Relaxed structures from a DFT study of MgCp2 adsorbed on amorphous InGaZnO4 with 6.9 OH per nm²

They can include metastable forms and reference structures, such as a clean host or a free molecule. Learned potentials proposed many of the starting structures, and made any amorphous part.

A slab (C10Ga12H24In12MgO55Zn12), relaxed in r2SCAN+rVV10 with the first 49 atoms held:
126
Lattice="10.829 0 0 0.3179 10.7511 0 0 0 33" pbc="T T F"
H 6.159 1.301 5.038
H 9.985 6.903 5
O 6.706 1.677 5.732
H 1.831 8.44 5.737
O 10.09 6.826 5.95
H 6.772 5.285 6.134
O 8.868 9.608 6.05
O 2.513 8.651 6.381
H 3.297 10.146 6.561
Zn 3.717 7.121 6.902
Zn 6.086 3.032 7.03
O 6.423 4.947 6.963
O 2.601 5.678 7.016
In 7.698 0.346 7.124
Zn 0.766 6.134 7.088
Ga 9.493 8.29 7.071
O 3.888 10.652 7.162
O 5.386 7.717 7.442
O 4.489 2.702 8.114
O 0.259 7.92 8.051
O 1.716 3.176 8.243
Zn 1.709 9.127 8.236
Ga 4.83 9.322 8.173
O 7.258 2.042 8.269
In 2.622 1.39 8.402
H 9.552 5.044 8.396
O 10.501 5.272 8.447
O 8.415 7.617 8.45
O 6.345 10.305 8.376
In 3.377 4.463 8.578
In 6.727 6.307 8.645
O 9.246 10.389 8.787
O 0.994 0.127 8.881
O 3.435 8.629 9.243
In 5.629 1.426 9.6
O 8.09 4.944 9.619
O 4.987 5.459 9.582
Ga 10.218 0.599 9.681
O 9.913 2.411 9.734
Zn 8.079 2.971 9.749
In 10.23 7.105 9.838
In 7.68 9.351 9.783
In 0.573 3.853 9.89
O 3.678 0.929 10.12
O 2.184 5.177 10.183
Zn 4.381 7.154 10.381
O 6.287 7.765 10.385
O 6.467 2.804 10.964
Zn 2.419 8.977 10.968
O 6.596 0.103 10.941
O 0.586 8.472 10.886
O 1.545 2.384 11.245
Zn 5.726 4.611 11.239
O 10.417 5.529 11.218
O 8.773 8.288 11.336
Ga 8.69 4.972 11.441
O 10.024 0.332 11.527
Ga 2.928 1.247 11.852
O 3.298 7.375 11.918
Ga 10.21 9.302 12.023
O 8.975 3.299 12.218
O 7.172 5.695 12.179
Ga 7.137 7.558 12.197
In 2.311 5.487 12.261
O 2.945 10.194 12.308
In 6.538 1.253 12.586
In 10.773 2.129 12.56
O 4.285 4.678 12.595
O 4.426 1.715 12.932
Zn 4.085 8.73 13.118
O 5.942 8.694 13.098
O 1.128 4.148 13.596
O 1.595 1.332 13.721
Ga 4.854 3.358 13.691
H 0.865 7.515 13.663
O 10.724 9.38 13.757
O 1.361 6.702 13.872
Zn 1.642 10.188 13.898
O 7.793 10.746 13.912
O 6.652 2.945 14
Ga 8.46 3.305 14.022
O 8.081 7.71 13.985
O 9.679 1.964 14.46
Ga 7.089 9.184 14.542
Zn 9.277 0.076 14.646
O 9.211 4.883 14.569
Ga 0.239 5.425 14.761
O 3.028 8.957 14.831
H 2.563 8.11 14.933
H 4.516 0.206 15.137
In 1.852 2.776 15.121
O 3.897 3.525 15.302
Ga 8.526 6.493 15.257
H 3.908 4.435 15.62
O 10.261 6.802 15.84
H 5.262 8.279 15.844
C 5.261 10.522 16.04
O 9.039 9.588 16.108
O 0.981 10.211 16.053
O 1.084 4.445 16.207
C 5.813 9.163 16.163
O 7.13 6.218 16.378
Zn 10.726 8.573 16.397
H 0.309 0.184 16.581
Mg 2.899 10.163 16.551
O 2.343 1.434 16.689
H 8.552 9.936 16.864
H 7.318 5.52 17.011
C 5.373 0.499 17.132
H 0.624 4.441 17.05
H 3.009 1.877 17.224
H 5.255 1.569 17.254
H 2 6.71 17.362
C 6.466 9.135 17.452
C 1.887 7.65 17.887
H 6.896 8.238 17.874
C 6.411 10.388 18.015
H 3.981 8.379 18.067
C 2.92 8.549 18.22
C 0.676 8.147 18.448
H 10.597 7.566 18.576
C 2.346 9.605 18.994
H 6.829 10.679 18.969
C 0.98 9.357 19.13
H 2.891 10.425 19.444
H 11.104 9.968 19.674

A slab (C10Ga12H24In12MgO55Zn12), relaxed in r2SCAN+rVV10 with the first 49 atoms held:
126
Lattice="10.829 0 0 0.3179 10.7511 0 0 0 33" pbc="T T F"
H 6.159 1.301 5.038
H 9.985 6.903 5
O 6.706 1.677 5.732
H 1.831 8.44 5.737
O 10.09 6.826 5.95
H 6.772 5.285 6.134
O 8.868 9.608 6.05
O 2.513 8.651 6.381
H 3.297 10.146 6.561
Zn 3.717 7.121 6.902
Zn 6.086 3.032 7.03
O 6.423 4.947 6.963
O 2.601 5.678 7.016
In 7.698 0.346 7.124
Zn 0.766 6.134 7.088
Ga 9.493 8.29 7.071
O 3.888 10.652 7.162
O 5.386 7.717 7.442
O 4.489 2.702 8.114
O 0.259 7.92 8.051
O 1.716 3.176 8.243
Zn 1.709 9.127 8.236
Ga 4.83 9.322 8.173
O 7.258 2.042 8.269
In 2.622 1.39 8.402
H 9.552 5.044 8.396
O 10.501 5.272 8.447
O 8.415 7.617 8.45
O 6.345 10.305 8.376
In 3.377 4.463 8.578
In 6.727 6.307 8.645
O 9.246 10.389 8.787
O 0.994 0.127 8.881
O 3.435 8.629 9.243
In 5.629 1.426 9.6
O 8.09 4.944 9.619
O 4.987 5.459 9.582
Ga 10.218 0.599 9.681
O 9.913 2.411 9.734
Zn 8.079 2.971 9.749
In 10.23 7.105 9.838
In 7.68 9.351 9.783
In 0.573 3.853 9.89
O 3.678 0.929 10.12
O 2.184 5.177 10.183
Zn 4.381 7.154 10.381
O 6.287 7.765 10.385
O 6.467 2.804 10.964
Zn 2.419 8.977 10.968
O 0.564 8.507 10.878
O 6.578 0.071 10.965
O 1.545 2.368 11.124
O 10.397 5.541 11.212
Zn 5.658 4.566 11.287
Ga 8.677 4.977 11.432
O 8.764 8.325 11.443
O 9.976 0.35 11.526
Ga 2.904 1.205 11.867
O 3.303 7.319 11.911
Ga 7.121 7.538 12.088
Ga 10.279 9.342 12.079
O 8.927 3.313 12.211
O 7.175 5.709 12.208
In 2.299 5.426 12.293
O 3.028 10.12 12.32
In 10.772 2.187 12.462
In 6.551 1.262 12.579
O 4.256 4.586 12.661
O 4.46 1.648 12.878
Zn 4.082 8.646 13.135
O 5.986 8.491 13.184
O 1.658 1.357 13.47
O 0.951 4.067 13.549
Ga 4.752 3.235 13.781
O 1.303 6.583 13.831
O 10.799 9.603 13.829
O 7.469 0.03 14.018
O 6.627 2.895 13.984
Ga 8.426 3.342 14.015
Zn 1.86 10.314 14.18
H 1.831 7.27 14.284
O 9.753 2.09 14.441
H 6.506 5.368 14.424
O 8.331 7.844 14.419
Ga 7.083 9.177 14.497
Zn 9.253 0.3 14.749
O 9.09 4.889 14.682
O 2.907 8.731 14.738
Ga 0.17 5.353 14.784
In 1.547 2.588 15.11
H 4.84 7.214 15.22
Zn 10.226 8.373 15.205
O 3.663 3.139 15.295
C 6.309 5.554 15.478
Ga 8.349 6.381 15.62
H 3.313 8.844 15.603
C 5.262 6.457 15.864
O 1.409 0.686 16.014
H 3.907 3.764 15.995
O 10.278 6.662 15.952
O 6.151 9.334 16.095
O 0.968 4.278 16.211
O 9.88 9.985 16.348
H 6.009 10.254 16.342
C 6.397 4.574 16.538
H 0.664 0.46 16.585
H 7.076 3.732 16.569
H 0.487 4.295 17.042
H 9.17 9.887 16.99
C 4.789 6.082 17.118
O 7.949 7.226 17.292
C 5.511 4.922 17.54
H 3.958 6.533 17.647
Mg 6.258 8.118 17.704
H 8.743 7.263 17.83
H 4.713 0.231 18.426
H 5.404 4.427 18.495
C 5.405 10.092 18.916
H 3.577 8.83 19.064
C 4.636 8.953 19.244
H 7.553 10.569 19.271
C 6.731 9.871 19.356
C 5.486 8.028 19.907
C 6.779 8.6 19.977
H 5.192 7.072 20.314
H 7.645 8.148 20.437

A slab (C10Ga12H24In12MgO55Zn12), relaxed in r2SCAN+rVV10 with the first 49 atoms held:
126
Lattice="10.829 0 0 0.3179 10.7511 0 0 0 33" pbc="T T F"
H 6.159 1.301 5.038
H 9.985 6.903 5
O 6.706 1.677 5.732
H 1.831 8.44 5.737
O 10.09 6.826 5.95
H 6.772 5.285 6.134
O 8.868 9.608 6.05
O 2.513 8.651 6.381
H 3.297 10.146 6.561
Zn 3.717 7.121 6.902
Zn 6.086 3.032 7.03
O 6.423 4.947 6.963
O 2.601 5.678 7.016
In 7.698 0.346 7.124
Zn 0.766 6.134 7.088
Ga 9.493 8.29 7.071
O 3.888 10.652 7.162
O 5.386 7.717 7.442
O 4.489 2.702 8.114
O 0.259 7.92 8.051
O 1.716 3.176 8.243
Zn 1.709 9.127 8.236
Ga 4.83 9.322 8.173
O 7.258 2.042 8.269
In 2.622 1.39 8.402
H 9.552 5.044 8.396
O 10.501 5.272 8.447
O 8.415 7.617 8.45
O 6.345 10.305 8.376
In 3.377 4.463 8.578
In 6.727 6.307 8.645
O 9.246 10.389 8.787
O 0.994 0.127 8.881
O 3.435 8.629 9.243
In 5.629 1.426 9.6
O 8.09 4.944 9.619
O 4.987 5.459 9.582
Ga 10.218 0.599 9.681
O 9.913 2.411 9.734
Zn 8.079 2.971 9.749
In 10.23 7.105 9.838
In 7.68 9.351 9.783
In 0.573 3.853 9.89
O 3.678 0.929 10.12
O 2.184 5.177 10.183
Zn 4.381 7.154 10.381
O 6.287 7.765 10.385
O 6.467 2.804 10.964
Zn 2.419 8.977 10.968
O 6.593 0.101 10.947
O 0.58 8.445 10.966
Zn 5.725 4.605 11.232
O 10.419 5.533 11.217
O 1.547 2.377 11.284
O 8.785 8.316 11.338
Ga 8.696 4.965 11.437
O 10.038 0.345 11.537
Ga 2.924 1.227 11.846
O 3.267 7.348 11.889
Ga 10.215 9.341 12.071
O 8.964 3.283 12.177
O 7.174 5.691 12.172
Ga 7.159 7.548 12.158
In 2.306 5.432 12.258
O 2.897 10.195 12.353
O 4.264 4.655 12.54
In 6.491 1.278 12.575
In 10.796 2.142 12.634
O 4.399 1.724 12.911
O 5.911 8.671 13.017
Zn 4.062 8.683 13.085
H 0.824 7.402 13.393
O 1.096 4.105 13.605
Ga 4.8 3.374 13.692
O 1.308 6.672 13.807
O 10.693 9.506 13.84
O 1.533 1.335 13.874
O 8.107 7.769 13.935
O 7.37 0.042 13.964
O 6.599 2.97 13.982
Ga 8.39 3.345 13.96
Zn 1.726 10.195 14.087
O 9.134 4.942 14.43
Ga 6.979 9.187 14.43
O 9.612 2.059 14.463
H 2.517 7.844 14.637
Ga 0.166 5.387 14.72
Zn 9.104 0.273 14.771
O 3.028 8.671 14.764
In 1.881 2.824 15.244
O 3.858 3.71 15.246
Ga 8.442 6.487 15.186
H 3.403 0.134 15.609
Zn 10.555 8.61 15.688
O 10.179 6.795 15.778
H 4.286 3.385 16.057
O 0.786 4.384 16.214
O 6.469 9.159 16.159
O 1.225 9.794 16.231
O 7.037 6.343 16.312
H 6.436 8.229 16.44
O 9.327 9.97 16.39
C 3.465 0.708 16.532
H 3.257 5.961 16.639
H 8.409 9.744 16.619
H 5.643 0.761 16.761
Mg 2.992 9.036 16.772
H 0.728 10.373 16.818
H 1.102 4.847 16.998
C 4.675 1.142 17.053
C 2.409 1.553 17.096
H 7.214 5.792 17.079
H 1.388 1.234 17.277
C 3.136 6.727 17.395
H 0.919 6.883 17.678
H 5.246 7.287 17.816
C 4.427 2.186 17.985
C 3.063 2.422 18.033
C 1.919 7.197 17.95
C 4.196 7.448 17.998
H 5.176 2.694 18.576
H 2.557 3.108 18.698
C 2.228 8.209 18.89
C 3.633 8.37 18.92
H 1.512 8.764 19.48
H 4.184 9.053 19.55

A slab (C10Ga12H24In12MgO55Zn12), relaxed in r2SCAN+rVV10 with the first 49 atoms held:
126
Lattice="10.829 0 0 0.3179 10.7511 0 0 0 33" pbc="T T F"
H 6.159 1.301 5.038
H 9.985 6.903 5
O 6.706 1.677 5.732
H 1.831 8.44 5.737
O 10.09 6.826 5.95
H 6.772 5.285 6.134
O 8.868 9.608 6.05
O 2.513 8.651 6.381
H 3.297 10.146 6.561
Zn 3.717 7.121 6.902
Zn 6.086 3.032 7.03
O 6.423 4.947 6.963
O 2.601 5.678 7.016
In 7.698 0.346 7.124
Zn 0.766 6.134 7.088
Ga 9.493 8.29 7.071
O 3.888 10.652 7.162
O 5.386 7.717 7.442
O 4.489 2.702 8.114
O 0.259 7.92 8.051
O 1.716 3.176 8.243
Zn 1.709 9.127 8.236
Ga 4.83 9.322 8.173
O 7.258 2.042 8.269
In 2.622 1.39 8.402
H 9.552 5.044 8.396
O 10.501 5.272 8.447
O 8.415 7.617 8.45
O 6.345 10.305 8.376
In 3.377 4.463 8.578
In 6.727 6.307 8.645
O 9.246 10.389 8.787
O 0.994 0.127 8.881
O 3.435 8.629 9.243
In 5.629 1.426 9.6
O 8.09 4.944 9.619
O 4.987 5.459 9.582
Ga 10.218 0.599 9.681
O 9.913 2.411 9.734
Zn 8.079 2.971 9.749
In 10.23 7.105 9.838
In 7.68 9.351 9.783
In 0.573 3.853 9.89
O 3.678 0.929 10.12
O 2.184 5.177 10.183
Zn 4.381 7.154 10.381
O 6.287 7.765 10.385
O 6.467 2.804 10.964
Zn 2.419 8.977 10.968
O 0.57 8.533 10.812
O 6.591 0.086 10.985
O 10.418 5.545 11.213
O 1.504 2.357 11.257
Zn 5.683 4.586 11.29
Ga 8.693 4.989 11.427
O 8.781 8.31 11.41
O 9.964 0.337 11.521
Ga 2.906 1.235 11.843
O 3.274 7.337 11.888
Ga 7.142 7.562 12.098
Ga 10.286 9.323 12.056
O 8.913 3.305 12.169
O 7.19 5.728 12.207
In 2.268 5.438 12.28
O 3.027 10.168 12.289
In 6.513 1.282 12.609
In 10.702 2.09 12.579
O 4.238 4.644 12.634
O 4.408 1.699 12.891
Zn 4.1 8.602 13.117
O 5.983 8.563 13.106
O 0.918 4.105 13.567
O 1.545 1.307 13.731
O 10.955 9.435 13.725
Ga 4.712 3.3 13.759
O 1.333 6.617 13.822
O 6.568 3.01 13.981
Ga 8.364 3.449 13.95
Zn 1.884 10.181 13.964
O 7.267 0.139 14.199
H 1.832 7.333 14.259
O 8.285 7.988 14.345
O 9.595 2.154 14.479
O 9.088 5.029 14.465
Ga 6.926 9.228 14.546
Ga 10.977 5.472 14.746
O 2.992 8.748 14.723
Zn 10.145 8.546 15.143
In 1.497 2.75 15.169
O 3.647 3.269 15.304
Ga 8.381 6.457 15.412
Zn 8.542 0.886 15.482
H 3.539 8.872 15.509
H 3.776 4.035 15.877
O 10.172 6.802 15.902
O 5.865 8.97 16.009
O 0.985 4.53 16.192
O 6.918 6.089 16.361
O 9.822 10.102 16.369
H 6.397 6.9 16.46
H 6.937 2.438 16.602
H 6.1 9.557 16.734
O 1.268 1.427 16.792
H 1.618 7.936 16.875
H 2.144 1.232 17.145
H 0.613 4.644 17.071
H 9.184 9.879 17.07
C 7.621 1.838 17.194
H 9.444 3.124 17.262
Mg 0.143 0.017 17.636
C 8.903 2.271 17.649
H 3.483 9.749 17.587
C 1.572 8.605 17.724
H 6.264 0.261 18.03
C 7.232 0.745 18.037
C 2.55 9.555 18.101
C 9.304 1.435 18.701
H 10.492 8 18.692
C 0.541 8.631 18.695
C 8.256 0.497 18.943
H 10.166 1.599 19.34
C 2.119 10.18 19.296
C 0.878 9.605 19.664
H 8.57 10.492 19.715
H 2.34 0.184 19.852
H 0.304 9.853 20.545

A slab (Ga12H14In12O55Zn12), relaxed in r2SCAN+rVV10 with the first 49 atoms held:
105
Lattice="10.829 0 0 0.3179 10.7511 0 0 0 29" pbc="T T F"
H 6.159 1.301 5.038
H 9.985 6.903 5
O 6.706 1.677 5.732
H 1.831 8.44 5.737
O 10.09 6.826 5.95
H 6.772 5.285 6.134
O 8.868 9.608 6.05
O 2.513 8.651 6.381
H 3.297 10.146 6.561
Zn 3.717 7.121 6.902
Zn 6.086 3.032 7.03
O 6.423 4.947 6.963
O 2.601 5.678 7.016
In 7.698 0.346 7.124
Zn 0.766 6.134 7.088
Ga 9.493 8.29 7.071
O 3.888 10.652 7.162
O 5.386 7.717 7.442
O 4.489 2.702 8.114
O 0.259 7.92 8.051
O 1.716 3.176 8.243
Zn 1.709 9.127 8.236
Ga 4.83 9.322 8.173
O 7.258 2.042 8.269
In 2.622 1.39 8.402
H 9.552 5.044 8.396
O 10.501 5.272 8.447
O 8.415 7.617 8.45
O 6.345 10.305 8.376
In 3.377 4.463 8.578
In 6.727 6.307 8.645
O 9.246 10.389 8.787
O 0.994 0.127 8.881
O 3.435 8.629 9.243
In 5.629 1.426 9.6
O 8.09 4.944 9.619
O 4.987 5.459 9.582
Ga 10.218 0.599 9.681
O 9.913 2.411 9.734
Zn 8.079 2.971 9.749
In 10.23 7.105 9.838
In 7.68 9.351 9.783
In 0.573 3.853 9.89
O 3.678 0.929 10.12
O 2.184 5.177 10.183
Zn 4.381 7.154 10.381
O 6.287 7.765 10.385
O 6.467 2.804 10.964
Zn 2.419 8.977 10.968
O 6.595 0.106 10.943
O 0.574 8.478 10.913
O 10.411 5.524 11.205
O 1.511 2.333 11.32
Zn 5.698 4.609 11.261
Ga 8.681 4.98 11.43
O 8.789 8.303 11.354
O 9.981 0.304 11.521
Ga 2.918 1.19 11.824
O 3.289 7.377 11.877
Ga 10.253 9.286 12.121
O 8.924 3.297 12.191
In 2.274 5.532 12.24
O 7.159 5.699 12.177
Ga 7.156 7.564 12.171
O 2.853 10.202 12.37
In 6.508 1.284 12.57
In 10.691 2.044 12.568
O 4.223 4.662 12.605
O 4.395 1.706 12.883
O 5.913 8.71 13.009
Zn 4.061 8.708 13.101
O 0.976 4.205 13.485
Ga 4.774 3.336 13.687
O 1.286 6.708 13.75
O 1.465 1.3 13.935
O 10.643 9.603 13.881
O 7.345 0.086 14.001
O 6.579 2.997 14.003
Ga 8.38 3.4 13.979
O 8.073 7.785 13.963
H 1.856 7.378 14.207
Zn 1.737 10.153 14.26
Ga 6.958 9.221 14.448
O 9.608 2.102 14.471
O 9.124 4.989 14.5
O 2.92 8.572 14.639
Ga 10.984 5.537 14.672
Zn 9.103 0.283 14.785
In 1.688 2.956 14.971
Ga 8.452 6.561 15.249
O 3.763 3.373 15.296
H 3.232 8.641 15.547
O 10.201 6.861 15.825
Zn 10.616 8.695 15.781
H 4.213 2.919 16.016
O 0.933 4.473 16.163
O 6.439 9.186 16.174
O 1.285 9.848 16.261
O 7.086 6.396 16.424
O 9.291 10.007 16.427
H 6.424 8.259 16.468
H 8.37 9.773 16.629
H 0.867 10.524 16.803
H 0.356 4.378 16.927
H 7.356 6.017 17.263
